Relaxed surfaces of YNi2Zn3 (P6/mmm)

Miller indices refer to the conventional cell with roughly a = 8.7 Å, c = 4.1 Å. A slab's termination, or an adsorbate's site, needn't be the most stable one. Unless it was free, the lattice is the bulk crystal's, which may come from another functional.

A (21-31) slab (48 Ni, 24 Y and 72 Zn atoms), relaxed in RPBE with the first 96 atoms held:
144
Lattice="12.2447 0 0 1.0131 19.8094 0 0 0 24.9126" pbc="T T F"
Zn 10.787 2.035 6.55
Zn 4.444 2.195 6.605
Zn 8.641 3.926 6.788
Zn 8.988 13.804 6.84
Zn 6.265 19.366 7.011
Ni 2.901 0.441 7.19
Zn 5.982 9.687 7.154
Zn 9.544 6.293 7.28
Ni 8.012 8.231 7.337
Zn 9.943 16.193 7.26
Ni 8.375 18.086 7.348
Y 1.539 3.086 7.434
Y 1.918 13.082 7.425
Ni 4.094 11.288 7.452
Zn 12.795 16.01 7.532
Y 6.236 6.145 7.629
Zn 12.333 6.076 7.553
Y 6.671 15.92 7.605
Zn 2.816 6.002 7.668
Zn 3.271 15.806 7.677
Ni 1.966 17.991 7.652
Ni 10.882 4.158 7.776
Ni 1.436 8.044 7.833
Zn 6.878 12.52 7.855
Ni 11.241 14.068 7.862
Zn 6.598 2.911 8.003
Ni 4.31 4.105 8.066
Ni 4.629 13.699 8.097
Y 11.37 18.954 8.117
Ni 8.948 1.936 8.225
Y 10.944 9.026 8.167
Zn 3.839 8.524 8.298
Ni 9.456 11.944 8.312
Zn 4.28 18.163 8.427
Zn 1.913 10.27 8.644
Zn 1.099 0.299 8.804
Zn 7.243 0.263 8.789
Zn 7.907 10.113 8.908
Zn 11.811 11.962 9.022
Zn 11.276 2.11 9.187
Ni 6.12 8.377 9.341
Ni 6.603 18.24 9.271
Ni 11.282 16.335 9.473
Y 4.186 1.268 9.564
Ni 10.803 6.457 9.555
Zn 8.546 7.511 9.556
Zn 9.013 17.388 9.572
Ni 4.349 6.362 9.678
Ni 4.831 16.091 9.662
Zn 12.274 4.438 9.845
Y 4.842 11.185 9.865
Zn 12.732 14.312 9.854
Y 8.94 4.255 9.998
Zn 3.242 14.206 10.032
Y 9.442 14.155 10.019
Zn 2.869 4.323 10.075
Zn 6.177 13.986 10.089
Ni 1.35 2.334 10.198
Zn 5.604 4.147 10.176
Ni 1.837 12.198 10.177
Y 1.843 17.206 10.312
Ni 7.072 2.122 10.408
Y 1.467 7.286 10.391
Ni 7.657 12.013 10.406
Zn 9.327 0.971 10.505
Ni 12.386 10.03 10.495
Zn 9.954 10.86 10.535
Ni 11.7 0.124 10.628
Zn 6.583 6.442 10.899
Zn 7.042 16.317 10.854
Zn 4.934 18.167 11.147
Zn 10.647 8.32 11.222
Zn 11.034 18.144 11.191
Zn 4.503 8.297 11.266
Zn 1.84 0.213 11.514
Zn 2.395 10.147 11.559
Ni 8.968 6.531 11.784
Zn 11.341 5.684 11.908
Zn 11.728 15.604 11.877
Ni 9.296 16.434 11.918
Ni 1.351 4.532 12.004
Ni 1.78 14.451 12.006
Y 7.969 19.179 12.021
Y 7.594 9.258 12.101
Zn 2.82 2.508 12.236
Ni 7.073 4.32 12.214
Ni 7.6 14.267 12.236
Zn 5.555 2.332 12.338
Zn 3.259 12.478 12.324
Y 11.729 2.4 12.414
Zn 6.195 12.258 12.381
Y 12.24 12.309 12.393
Zn 8.394 2.217 12.568
Zn 8.949 12.152 12.558
Ni 4.074 0.293 12.735
Ni 4.606 10.373 12.75
Y 4.593 15.284 12.544
Y 4.238 5.387 12.848
Zn 12.67 9.075 12.84
Ni 9.865 0.198 12.858
Ni 10.401 10.129 12.938
Zn 13.136 18.953 12.857
Ni 2.835 8.223 13.141
Ni 3.317 18.087 13.071
Zn 9.392 4.545 13.228
Zn 9.87 14.5 13.39
Zn 1.529 16.351 13.506
Zn 1.182 6.392 13.623
Zn 7.324 6.357 13.608
Zn 7.519 16.192 13.77
Zn 5.156 8.301 13.987
Ni 12.225 14.521 14.101
Zn 5.596 17.938 14.117
Ni 11.722 4.72 14.188
Y 10.737 17.439 14.245
Ni 4.114 2.551 14.347
Y 10.312 7.509 14.297
Ni 4.809 12.767 14.317
Zn 1.825 3.743 14.411
Ni 9.786 2.495 14.638
Ni 10.442 12.395 14.551
Zn 2.559 13.944 14.555
Ni 8 18.419 14.579
Zn 5.607 0.652 14.743
Zn 6.166 10.658 14.735
Y 2.189 0.51 14.784
Ni 7.469 8.474 14.761
Y 2.763 10.543 14.809
Zn 8.334 0.578 14.859
Zn 8.889 10.451 14.879
Y 6.885 3.57 14.98
Y 7.518 13.379 14.99
Ni 5.341 15.161 14.958
Zn 11.126 0.362 15.134
Ni 1.061 8.377 15.065
Ni 1.428 18.233 15.076
Ni 5.524 6.217 15.224
Zn 11.742 10.272 15.15
Zn 3.456 16.77 15.256
Zn 3.171 7.097 15.403
Zn 12.025 2.731 15.627
Zn 12.694 12.662 15.574
Zn 3.98 4.463 15.807
Zn 9.884 4.617 15.864
